Relaxed structures from a DFT study of these cases:
- a Si vacancy with added 2 H near the interface of SiO2 on Si(001) (model 3)
- a Si vacancy near the interface of SiO2 on Si(001) (model 3)

They can include metastable forms and reference structures, such as a clean host or a free molecule. Learned potentials proposed many of the starting structures, and made any amorphous part.

A periodic cell (H8O69Si132, charge -2), relaxed in r2SCAN:
209
Lattice="10.8886 0 0 0 10.8886 0 0.5359 0.1607 30.0152" pbc="T T T"
O 2.81 8.183 0.134
O 8.322 2.692 0.229
Si 4.393 4.107 0.643
Si 1.655 7.095 0.607
Si 3.931 9.305 0.622
Si 1.287 1.283 0.721
Si 9.137 9.096 0.744
Si 7.247 1.557 0.773
Si 9.432 3.766 0.826
Si 7.45 7.375 0.763
Si 2.812 5.405 1.854
Si 5.574 8.202 1.942
Si 2.832 0.025 1.965
Si 8.323 5.511 1.955
Si 0.088 8.2 1.967
Si 5.673 2.764 2.051
Si 8.295 10.838 2.097
Si 0.041 2.613 2.176
Si 4.229 1.376 3.329
Si 1.486 4.077 3.329
Si 4.221 6.755 3.267
Si 1.456 9.558 3.346
Si 6.987 4.155 3.391
Si 9.712 6.778 3.375
Si 6.839 9.556 3.413
Si 9.628 1.259 3.521
Si 2.849 8.144 4.642
Si 2.858 2.726 4.697
Si 0.157 5.422 4.744
Si 5.561 5.454 4.719
Si 8.277 8.152 4.694
Si 5.531 0.032 4.771
Si 8.288 2.73 4.761
Si 0.144 10.836 4.817
Si 1.503 1.362 6.095
Si 6.915 1.384 6.116
Si 4.214 4.082 6.077
Si 9.675 4.061 6.107
Si 1.516 6.803 6.073
Si 6.927 6.804 6.085
Si 4.172 9.507 6.07
Si 9.63 9.481 6.113
Si 2.861 5.441 7.448
Si 8.292 5.426 7.441
Si 11.012 8.129 7.449
Si 5.554 8.166 7.438
Si 0.138 2.699 7.468
Si 5.564 2.739 7.464
Si 2.837 10.873 7.453
Si 8.284 10.881 7.454
Si 9.652 1.34 8.834
Si 4.199 1.364 8.796
Si 1.505 4.066 8.807
Si 6.941 4.08 8.835
Si 4.217 6.799 8.83
Si 9.661 6.769 8.812
Si 1.469 9.508 8.814
Si 6.906 9.526 8.806
Si 8.256 8.121 10.135
Si 2.879 2.732 10.18
Si 8.295 2.702 10.198
Si 5.583 5.444 10.193
Si 11.013 5.386 10.161
Si 2.834 8.162 10.189
Si 5.559 10.918 10.151
Si 11.012 10.855 10.197
Si 1.529 1.339 11.523
Si 1.484 6.741 11.525
Si 9.608 9.461 11.502
Si 4.189 9.582 11.521
Si 6.833 1.417 11.55
Si 4.296 4.023 11.568
Si 9.624 4.11 11.563
Si 6.994 6.741 11.572
Si 11.052 2.717 12.832
Si 5.594 8.208 12.794
Si 8.193 10.845 12.789
Si 2.925 5.419 12.879
Si 10.904 8.014 12.854
Si 5.782 2.934 13.039
Si 8.085 5.191 13.007
Si 2.864 10.917 12.974
Si 9.604 1.306 14.042
Si 1.385 9.408 14.087
Si 4.317 1.466 14.241
Si 1.57 4.033 14.226
Si 9.549 6.643 14.238
Si 4.233 6.941 14.189
Si 6.889 9.516 14.254
H 6.734 5.252 14.969
H 7.566 3.561 15.146
Si 10.867 10.735 15.358
Si 2.761 8.191 15.517
Si 11.075 5.373 15.563
Si 8.278 8.144 15.599
Si 5.588 10.936 15.642
Si 8.515 2.557 15.67
Si 3.129 2.935 15.678
Si 5.685 5.971 15.753
O 1.068 0.834 16.09
Si 4.227 4.614 16.828
Si 3.991 9.664 16.845
Si 10.226 3.617 16.854
Si 1.779 6.524 16.868
Si 9.403 9.705 16.877
Si 7.296 1.077 16.974
Si 0.933 1.975 17.223
O 2.473 2.5 17.195
Si 6.905 7.253 17.311
O 2.978 5.537 17.41
O 8.312 10.778 17.509
H 3.098 10.585 17.604
O 5.019 3.961 18.109
H 9.852 3.981 18.239
O 1.094 7.135 18.229
O 10.043 8.96 18.205
O 6.774 1.953 18.274
Si 5.365 8.623 18.384
O 0.426 1.198 18.568
Si 6.32 3.39 18.855
O 7.552 4.461 18.876
Si 10.632 7.639 18.932
O 9.553 6.419 18.954
Si 7.964 6.035 19.098
O 5.935 9.909 19.267
O 4.753 7.596 19.546
Si 10.95 1.224 20.126
O 5.851 3.152 20.384
O 11.034 8.099 20.445
O 9.351 1.168 20.474
O 0.662 2.593 20.722
O 7.713 6.314 20.709
O 4.634 0.827 20.821
Si 5.633 10.45 20.752
O 0.7 10.758 20.772
O 3.257 3.014 21.012
Si 4.57 7.713 21.146
Si 4.718 2.389 21.229
O 1.58 4.984 21.425
Si 10.914 9.412 21.373
O 7.03 10.944 21.387
O 3.048 7.291 21.516
Si 8.602 0.258 21.596
Si 1.782 3.362 21.577
O 4.932 9.238 21.589
O 9.331 9.7 21.619
O 5.524 6.715 21.99
Si 7.018 6.129 22.153
Si 2.344 6.087 22.327
O 6.994 4.577 22.646
O 5.199 2.567 22.773
O 0.748 9.148 22.791
O 8.781 0.96 23.042
O 1.552 2.846 23.092
O 3.492 5.252 23.115
O 7.742 6.975 23.343
O 1.368 6.693 23.461
Si 6.215 3.519 23.598
H 2.02 3.269 23.819
Si 0.673 8.057 23.968
O 10.043 7.711 24.317
O 7.222 2.562 24.427
Si 8.105 1.205 24.479
O 5.359 4.375 24.68
Si 3.935 5.124 24.652
Si 8.581 7.207 24.702
O 7.193 10.801 24.9
O 2.76 4.211 25.314
O 4.047 6.58 25.33
O 1.382 8.639 25.282
O 9.324 1.427 25.52
O 8.688 5.8 25.519
O 7.949 8.362 25.66
O 5.436 8.834 25.72
Si 6.885 9.56 25.909
H 2.851 10.607 25.885
O 0.759 2.692 26.153
Si 4.549 7.662 26.427
Si 2.157 9.443 26.448
Si 10.159 2.228 26.64
Si 2.039 3.566 26.609
O 9.351 3.6 26.975
Si 8.962 5.178 26.991
O 3.256 8.399 27.067
O 3.12 2.609 27.327
O 5.289 4.145 27.418
O 6.933 10.188 27.407
O 5.413 6.827 27.525
O 1.634 4.782 27.581
O 1.098 9.959 27.557
O 5.37 1.436 27.735
O 10.185 6.019 27.673
O 7.603 5.343 27.842
O 10.357 1.185 27.868
Si 4.568 2.811 28.016
Si 6.019 5.436 28.107
Si 6.151 0.22 28.49
Si 0.574 5.52 28.554
Si 11.021 10.763 28.581
O 9.911 9.738 29.173
O 1.368 6.719 29.284
H 7.697 7.31 29.341
O 5.097 10.168 29.282
O 7.213 0.917 29.475
O 4.41 3.107 29.597
O 10.898 4.427 29.589
H 2.339 2.376 29.73
O 5.749 5.352 29.705
O 0.953 0.337 29.885

A periodic cell (H8O69Si132, charge -2), relaxed in r2SCAN:
209
Lattice="10.8886 0 0 0 10.8886 0 0.5359 0.1607 30.0152" pbc="T T T"
O 2.807 8.185 0.137
O 8.317 2.694 0.233
Si 4.389 4.107 0.64
Si 1.651 7.095 0.606
Si 3.927 9.307 0.621
Si 1.282 1.286 0.72
Si 9.135 9.097 0.743
Si 7.243 1.557 0.771
Si 9.428 3.768 0.826
Si 7.447 7.376 0.764
Si 2.81 5.406 1.853
Si 5.571 8.204 1.942
Si 2.827 0.027 1.966
Si 5.668 2.763 2.05
Si 8.319 5.512 1.959
Si 0.085 8.2 1.967
Si 8.292 10.839 2.097
Si 10.926 2.615 2.176
Si 4.223 1.376 3.331
Si 1.483 4.079 3.33
Si 4.217 6.756 3.266
Si 1.452 9.559 3.345
Si 6.981 4.154 3.389
Si 9.708 6.78 3.377
Si 6.835 9.557 3.413
Si 9.625 1.26 3.52
Si 2.845 8.146 4.64
Si 2.852 2.728 4.699
Si 0.154 5.424 4.745
Si 5.558 5.453 4.718
Si 8.273 8.154 4.696
Si 5.526 0.031 4.773
Si 8.283 2.731 4.76
Si 0.141 10.837 4.816
Si 1.498 1.362 6.098
Si 6.91 1.386 6.117
Si 4.212 4.083 6.079
Si 9.67 4.062 6.106
Si 1.514 6.805 6.072
Si 6.924 6.803 6.084
Si 4.168 9.506 6.072
Si 9.626 9.485 6.113
Si 2.861 5.445 7.447
Si 8.29 5.428 7.442
Si 11.012 8.136 7.446
Si 5.548 8.159 7.438
Si 5.559 2.738 7.47
Si 11.017 2.699 7.47
Si 2.835 10.876 7.455
Si 8.28 10.886 7.455
Si 9.642 1.344 8.843
Si 4.197 1.362 8.803
Si 1.507 4.063 8.796
Si 6.939 4.083 8.835
Si 4.211 6.799 8.84
Si 9.662 6.774 8.806
Si 1.467 9.511 8.817
Si 6.896 9.529 8.796
Si 11.042 5.409 10.147
Si 8.268 8.147 10.12
Si 2.875 2.735 10.181
Si 8.279 2.706 10.212
Si 5.575 5.431 10.202
Si 2.833 8.171 10.197
Si 5.553 10.908 10.156
Si 11.009 10.861 10.2
Si 1.524 1.345 11.524
Si 9.683 4.095 11.528
Si 1.499 6.744 11.542
Si 6.948 6.813 11.536
Si 9.607 9.471 11.512
Si 4.184 9.582 11.539
Si 6.825 1.398 11.56
Si 4.276 4.026 11.586
Si 5.553 8.2 12.839
Si 8.192 10.844 12.808
Si 11.068 2.719 12.853
Si 2.942 5.444 12.911
Si 8.268 5.408 12.898
Si 10.908 8.021 12.855
Si 5.683 2.838 13.049
Si 2.842 10.913 12.973
H 7.253 4.326 13.316
Si 9.605 1.315 14.052
Si 1.382 9.408 14.111
Si 1.587 4.042 14.239
Si 4.253 1.437 14.308
Si 4.302 6.867 14.282
Si 6.883 9.512 14.264
Si 9.588 6.712 14.356
H 7.599 3.641 15.16
Si 10.865 10.745 15.375
Si 5.927 5.716 15.548
Si 2.79 8.187 15.506
Si 11.105 5.365 15.601
Si 8.511 2.588 15.659
Si 3.145 2.99 15.733
Si 8.229 8.161 15.669
Si 5.58 10.919 15.66
O 1.075 0.844 16.093
Si 4.313 4.721 16.782
Si 10.225 3.613 16.871
Si 1.807 6.553 16.881
Si 3.994 9.643 16.869
Si 9.389 9.732 16.899
Si 7.28 1.11 16.963
Si 0.939 1.98 17.235
O 2.468 2.526 17.221
Si 6.819 7.147 17.261
O 3.023 5.589 17.399
O 8.317 10.834 17.51
H 3.101 10.584 17.604
O 5.03 4.051 18.113
O 6.739 1.987 18.245
O 1.09 7.16 18.227
O 10.044 8.994 18.223
H 9.85 3.981 18.253
Si 5.375 8.576 18.384
O 0.432 1.191 18.572
Si 6.31 3.429 18.845
O 7.577 4.454 18.902
O 9.542 6.443 18.94
Si 10.624 7.656 18.933
Si 7.951 6.046 19.08
O 5.94 9.878 19.263
O 4.739 7.579 19.56
Si 10.947 1.219 20.129
O 5.835 3.159 20.369
O 11.033 8.1 20.45
O 9.346 1.158 20.468
O 0.65 2.592 20.726
O 7.698 6.335 20.697
Si 5.632 10.438 20.739
O 4.64 0.822 20.8
O 0.699 10.758 20.782
O 3.247 2.997 21.011
Si 4.715 2.383 21.213
Si 4.562 7.711 21.155
O 1.578 4.98 21.423
Si 10.913 9.411 21.38
O 7.027 10.935 21.38
O 3.039 7.295 21.533
Si 8.597 0.251 21.592
Si 1.776 3.357 21.576
O 4.925 9.238 21.591
O 9.33 9.696 21.627
O 5.516 6.717 22.006
Si 7.014 6.134 22.142
Si 2.336 6.083 22.33
O 6.993 4.579 22.635
O 5.2 2.563 22.759
O 0.747 9.143 22.798
O 8.774 0.958 23.037
O 1.544 2.846 23.093
O 3.483 5.246 23.117
O 7.746 6.972 23.337
O 1.357 6.682 23.466
Si 6.213 3.518 23.582
H 2.02 3.268 23.815
Si 0.67 8.05 23.972
O 10.041 7.712 24.331
O 7.219 2.564 24.419
Si 8.1 1.207 24.472
Si 3.935 5.12 24.649
O 5.358 4.37 24.672
Si 8.576 7.205 24.699
O 7.19 10.803 24.902
O 2.763 4.208 25.319
O 4.047 6.574 25.334
O 1.384 8.63 25.287
O 9.319 1.43 25.516
O 8.68 5.799 25.52
O 7.94 8.358 25.658
O 5.43 8.836 25.72
Si 6.881 9.56 25.905
H 2.849 10.603 25.886
O 0.756 2.691 26.155
Si 4.547 7.66 26.425
Si 2.156 9.439 26.448
Si 10.154 2.227 26.636
Si 2.037 3.565 26.61
O 9.349 3.599 26.979
Si 8.958 5.178 26.989
O 3.255 8.396 27.071
O 3.115 2.607 27.332
O 5.285 4.146 27.419
O 6.929 10.185 27.407
O 5.413 6.83 27.527
O 1.631 4.78 27.584
O 1.099 9.957 27.561
O 5.369 1.438 27.736
O 10.181 6.019 27.674
O 7.602 5.34 27.847
O 10.352 1.182 27.865
Si 4.565 2.811 28.015
Si 6.017 5.436 28.106
Si 6.149 0.219 28.487
Si 0.57 5.519 28.552
Si 11.019 10.763 28.578
O 9.91 9.738 29.174
O 1.364 6.719 29.285
H 7.695 7.308 29.343
O 5.094 10.171 29.285
O 7.211 0.914 29.475
O 4.408 3.107 29.597
O 10.895 4.431 29.593
H 2.337 2.381 29.733
O 5.746 5.353 29.705
O 0.947 0.341 29.885

A periodic cell (H8O69Si132), relaxed in r2SCAN:
209
Lattice="10.8886 0 0 0 10.8886 0 0.5359 0.1607 30.0152" pbc="T T T"
O 8.333 2.665 0.245
O 2.825 8.149 0.152
Si 4.4 4.086 0.634
Si 1.668 7.062 0.61
Si 3.941 9.274 0.628
Si 1.298 1.234 0.722
Si 9.142 9.062 0.735
Si 7.252 1.532 0.771
Si 9.453 3.731 0.827
Si 7.464 7.328 0.767
Si 2.823 5.372 1.857
Si 5.587 8.159 1.94
Si 5.675 2.733 2.048
Si 8.338 5.467 1.971
Si 0.094 8.165 1.964
Si 2.837 10.869 1.98
Si 8.297 10.8 2.09
Si 0.057 2.57 2.176
Si 4.241 1.335 3.329
Si 1.501 4.034 3.325
Si 4.233 6.711 3.266
Si 6.994 4.101 3.4
Si 9.729 6.739 3.378
Si 1.464 9.509 3.352
Si 6.852 9.51 3.409
Si 9.641 1.208 3.51
Si 2.858 8.09 4.642
Si 2.866 2.68 4.695
Si 0.172 5.374 4.74
Si 5.568 5.406 4.72
Si 8.288 8.107 4.693
Si 8.297 2.662 4.761
Si 0.147 10.784 4.816
Si 5.541 10.868 4.766
Si 1.509 1.312 6.085
Si 6.935 1.301 6.126
Si 4.225 4.028 6.08
Si 9.681 4.01 6.089
Si 1.533 6.745 6.079
Si 6.941 6.752 6.08
Si 9.643 9.425 6.118
Si 4.186 9.451 6.062
Si 5.587 2.676 7.449
Si 8.308 5.372 7.43
Si 0.135 8.07 7.448
Si 5.564 8.101 7.433
Si 2.843 10.815 7.429
Si 11.018 2.643 7.45
Si 2.877 5.384 7.461
Si 8.291 10.79 7.487
Si 4.222 1.292 8.757
Si 9.654 1.288 8.831
Si 1.489 4.006 8.789
Si 6.958 4.024 8.816
Si 4.238 6.748 8.841
Si 9.673 6.703 8.812
Si 6.925 9.394 8.846
Si 1.483 9.455 8.795
Si 2.863 2.642 10.107
Si 5.554 10.819 10.117
Si 8.306 2.67 10.198
Si 5.614 5.371 10.197
Si 11.037 5.355 10.168
Si 8.274 7.965 10.219
Si 2.846 8.118 10.179
Si 11.013 10.791 10.166
Si 1.562 1.251 11.466
Si 6.874 1.292 11.483
Si 4.19 4.02 11.474
Si 1.504 6.714 11.531
Si 9.621 9.402 11.484
Si 4.229 9.489 11.52
Si 9.717 4.003 11.573
Si 6.997 6.543 11.717
Si 0.279 2.642 12.802
Si 5.436 2.595 12.831
Si 10.936 8.011 12.844
Si 5.632 8.128 12.822
Si 8.239 10.795 12.772
Si 2.935 5.412 12.897
Si 2.854 10.832 12.924
Si 8.401 5.088 13.22
H 6.272 3.488 13.68
Si 9.636 1.321 13.962
Si 1.405 9.398 14.113
Si 1.57 4.054 14.228
Si 4.263 6.904 14.225
Si 6.891 9.514 14.224
Si 4.119 1.382 14.348
Si 9.636 6.745 14.38
Si 8.45 2.969 15.108
H 6.625 5.013 15.336
Si 10.894 10.784 15.337
Si 2.826 8.218 15.537
Si 11.143 5.431 15.601
Si 5.59 10.954 15.587
Si 8.251 8.233 15.657
Si 3.056 3.019 15.777
Si 5.645 5.984 15.89
O 1.06 0.914 16.068
Si 7.272 1.406 16.628
Si 10.073 3.67 16.665
Si 9.362 9.893 16.841
Si 1.763 6.64 16.911
Si 4.017 9.732 16.87
Si 4.138 4.71 17
O 8.371 0.29 17.178
Si 0.784 2.043 17.201
O 2.303 2.641 17.247
Si 6.89 7.333 17.358
H 3.08 10.695 17.513
O 2.892 5.638 17.551
O 6.79 2.25 17.938
H 9.494 4.013 17.979
O 0.987 7.41 18.116
O 9.864 9.169 18.241
O 4.92 4.095 18.29
Si 5.362 8.712 18.439
O 11.136 1.264 18.516
Si 6.31 3.494 18.846
O 7.502 4.598 18.928
O 9.526 6.56 18.908
Si 10.541 7.836 18.907
Si 7.957 6.151 19.157
O 5.96 9.98 19.306
O 4.746 7.66 19.556
Si 10.911 1.317 20.115
O 5.954 2.989 20.328
O 11.002 8.233 20.405
O 9.33 1.291 20.529
O 0.722 2.679 20.597
O 0.685 10.859 20.743
O 7.766 6.418 20.763
Si 5.64 10.487 20.814
O 4.585 0.816 20.878
O 3.325 3.094 20.923
Si 4.74 2.393 21.213
Si 4.579 7.735 21.171
O 7.023 0.143 21.424
O 1.612 5.037 21.371
Si 10.908 9.521 21.378
Si 1.838 3.418 21.494
O 3.052 7.343 21.522
Si 8.594 0.355 21.645
O 4.989 9.241 21.629
O 9.328 9.801 21.628
O 5.523 6.694 21.963
Si 7.029 6.161 22.189
Si 2.333 6.132 22.319
O 7.017 4.595 22.632
O 5.203 2.624 22.749
O 0.759 9.217 22.772
O 1.602 2.845 22.984
O 8.777 1.024 23.097
O 3.461 5.292 23.121
O 1.32 6.739 23.412
O 7.705 7.005 23.394
Si 6.216 3.557 23.599
H 2.05 3.239 23.74
Si 0.66 8.113 23.944
O 10.021 7.795 24.28
Si 8.069 1.231 24.526
O 7.186 2.589 24.456
O 5.356 4.431 24.66
Si 3.91 5.14 24.654
Si 8.591 7.247 24.726
O 7.16 10.814 24.909
O 2.759 4.182 25.294
O 1.39 8.663 25.259
O 3.996 6.585 25.356
O 8.748 5.838 25.529
O 9.269 1.432 25.589
O 7.955 8.385 25.694
O 5.43 8.819 25.721
Si 6.868 9.565 25.917
H 2.841 10.637 25.889
O 0.743 2.67 26.14
Si 4.524 7.667 26.438
Si 2.149 9.466 26.437
Si 2.02 3.553 26.589
Si 10.148 2.236 26.671
O 9.367 3.624 27.004
Si 8.965 5.199 27.004
O 3.242 8.427 27.075
O 3.093 2.607 27.337
O 5.265 4.139 27.417
O 6.913 10.185 27.417
O 1.598 4.779 27.544
O 5.375 6.827 27.544
O 1.076 9.965 27.544
O 5.347 1.428 27.745
O 10.16 6.035 27.741
O 7.578 5.354 27.81
O 10.361 1.203 27.911
Si 4.546 2.805 28.013
Si 5.998 5.432 28.097
Si 6.134 0.216 28.494
Si 0.573 5.503 28.559
Si 11.013 10.756 28.584
O 9.905 9.722 29.176
O 1.392 6.685 29.294
O 5.094 10.162 29.307
H 7.712 7.246 29.351
O 7.204 0.909 29.479
O 4.399 3.093 29.601
O 10.93 4.4 29.608
H 2.363 2.32 29.735
O 5.756 5.332 29.705
O 0.951 0.288 29.905

A periodic cell (H8O69Si132, charge +2), relaxed in r2SCAN:
209
Lattice="10.8886 0 0 0 10.8886 0 0.5359 0.1607 30.0152" pbc="T T T"
O 2.821 8.195 0.141
O 8.334 2.706 0.234
Si 4.4 4.112 0.61
Si 1.662 7.106 0.574
Si 3.944 9.317 0.595
Si 1.29 1.279 0.69
Si 7.259 1.564 0.742
Si 7.455 7.374 0.735
Si 9.141 9.094 0.711
Si 9.45 3.778 0.804
Si 2.822 5.415 1.83
Si 2.842 0.034 1.945
Si 8.33 5.521 1.942
Si 0.094 8.21 1.946
Si 5.587 8.209 1.916
Si 5.683 2.771 2.033
Si 8.31 10.842 2.074
Si 0.064 2.626 2.155
Si 4.23 6.766 3.231
Si 4.239 1.384 3.3
Si 1.5 4.091 3.301
Si 9.721 6.789 3.35
Si 1.466 9.567 3.316
Si 6.996 4.163 3.369
Si 6.851 9.563 3.382
Si 9.645 1.267 3.484
Si 2.862 8.151 4.612
Si 5.54 0.038 4.737
Si 2.867 2.736 4.667
Si 8.305 2.736 4.733
Si 0.171 5.433 4.715
Si 5.565 5.469 4.69
Si 8.29 8.166 4.666
Si 0.157 10.844 4.789
Si 4.218 4.097 6.042
Si 1.525 6.815 6.039
Si 6.939 6.817 6.048
Si 4.183 9.518 6.034
Si 1.516 1.37 6.061
Si 6.924 1.392 6.075
Si 9.694 4.074 6.075
Si 9.642 9.494 6.081
Si 0.153 2.701 7.443
Si 5.571 2.751 7.418
Si 2.865 5.45 7.42
Si 8.31 5.442 7.399
Si 0.142 8.145 7.415
Si 5.561 8.173 7.398
Si 2.842 10.875 7.418
Si 8.297 10.901 7.413
Si 4.211 1.377 8.745
Si 9.668 1.341 8.801
Si 1.511 4.078 8.782
Si 6.954 4.088 8.771
Si 4.217 6.816 8.787
Si 9.682 6.777 8.764
Si 1.481 9.518 8.788
Si 6.93 9.534 8.751
Si 2.866 2.691 10.148
Si 8.309 2.731 10.144
Si 11.026 5.41 10.136
Si 5.613 5.465 10.121
Si 8.312 8.168 10.075
Si 5.534 10.889 10.083
Si 2.838 8.164 10.161
Si 11.021 10.861 10.173
Si 1.503 1.348 11.523
Si 6.927 1.338 11.46
Si 4.234 4.131 11.486
Si 9.672 4.077 11.522
Si 1.486 6.759 11.508
Si 6.965 6.851 11.462
Si 9.635 9.478 11.496
Si 4.182 9.59 11.49
Si 5.345 2.503 12.691
Si 8.289 5.476 12.829
Si 5.604 8.259 12.774
Si 8.22 10.82 12.817
Si 11.044 2.707 12.869
Si 2.867 5.416 12.892
Si 10.937 8.039 12.855
Si 2.826 10.883 12.938
H 7.289 4.6 13.513
Si 9.603 1.293 14.075
Si 4.268 6.908 14.094
Si 1.433 9.378 14.152
Si 1.542 4.033 14.261
Si 9.611 6.723 14.342
Si 6.893 9.515 14.271
Si 4.208 1.365 14.387
H 7.504 3.557 15.183
Si 10.889 10.722 15.423
Si 11.062 5.354 15.626
Si 2.838 8.104 15.597
Si 8.274 8.177 15.645
Si 8.485 2.556 15.699
Si 3.077 2.957 15.737
Si 5.602 10.891 15.699
Si 5.447 6.183 15.929
O 1.068 0.884 16.078
Si 10.189 3.608 16.907
Si 4.15 4.609 16.946
Si 3.995 9.647 16.903
Si 7.281 1.088 17.03
Si 1.741 6.496 16.961
Si 9.412 9.719 16.956
O 2.44 2.514 17.236
Si 0.903 1.961 17.285
Si 6.94 7.239 17.355
O 2.862 5.447 17.54
O 8.305 10.794 17.519
H 3.048 10.58 17.569
O 5.054 3.967 18.116
O 1.063 7.2 18.25
O 6.758 1.956 18.303
H 9.795 3.993 18.274
O 10 8.966 18.273
Si 5.356 8.636 18.465
O 0.382 1.135 18.568
Si 6.322 3.385 18.928
O 7.557 4.451 18.893
O 9.543 6.423 18.955
Si 10.61 7.657 19.019
Si 7.98 6.001 19.186
O 5.946 9.917 19.291
O 4.768 7.567 19.558
Si 10.952 1.2 20.162
O 5.836 3.156 20.427
O 9.354 1.147 20.493
O 11.018 8.098 20.51
O 0.689 2.59 20.658
O 4.654 0.823 20.84
O 7.714 6.305 20.753
Si 5.645 10.446 20.808
O 0.721 10.741 20.788
O 3.257 3.001 21.026
Si 4.556 7.686 21.181
Si 4.708 2.379 21.292
O 1.574 4.975 21.416
O 7.052 10.912 21.412
O 3.031 7.269 21.496
Si 10.939 9.42 21.457
Si 1.773 3.356 21.579
O 4.926 9.216 21.588
Si 8.617 0.263 21.656
O 9.361 9.714 21.698
O 5.517 6.683 21.988
Si 7.006 6.108 22.214
Si 2.334 6.069 22.34
O 6.994 4.552 22.665
O 5.204 2.55 22.819
O 0.806 9.149 22.843
O 8.775 1.015 23.065
O 1.504 2.817 23.071
O 3.493 5.24 23.109
O 7.708 6.978 23.377
O 1.37 6.68 23.471
Si 6.215 3.512 23.65
H 1.948 3.222 23.825
Si 0.677 8.035 24.007
O 10.029 7.702 24.267
Si 8.104 1.212 24.518
O 7.215 2.566 24.488
O 5.355 4.394 24.698
Si 3.921 5.127 24.657
Si 8.585 7.205 24.721
O 7.204 10.79 24.893
O 2.751 4.197 25.299
O 4.022 6.584 25.332
O 1.344 8.578 25.354
O 8.699 5.792 25.521
O 9.322 1.413 25.558
O 7.975 8.361 25.684
O 5.454 8.82 25.698
H 2.818 10.589 25.821
Si 6.896 9.55 25.903
O 0.758 2.687 26.155
Si 4.554 7.667 26.416
Si 2.161 9.439 26.451
Si 2.038 3.563 26.602
Si 10.164 2.231 26.658
O 9.361 3.602 27.004
Si 8.966 5.177 26.995
O 3.282 8.425 27.077
O 3.118 2.611 27.331
O 5.288 4.152 27.422
O 6.938 10.184 27.402
O 5.417 6.834 27.52
O 1.642 4.786 27.574
O 1.14 9.983 27.588
O 5.381 1.448 27.728
O 10.182 6.029 27.684
O 10.374 1.204 27.904
O 7.61 5.348 27.852
Si 4.569 2.815 28.003
Si 6.024 5.445 28.091
Si 6.161 0.229 28.464
Si 0.584 5.532 28.53
Si 11.031 10.768 28.581
O 9.915 9.729 29.157
O 1.378 6.735 29.269
H 7.7 7.297 29.319
O 5.108 10.189 29.281
O 7.222 0.917 29.469
O 4.411 3.101 29.598
O 10.93 4.455 29.603
H 2.336 2.347 29.677
O 5.755 5.365 29.702
O 0.917 0.315 29.936
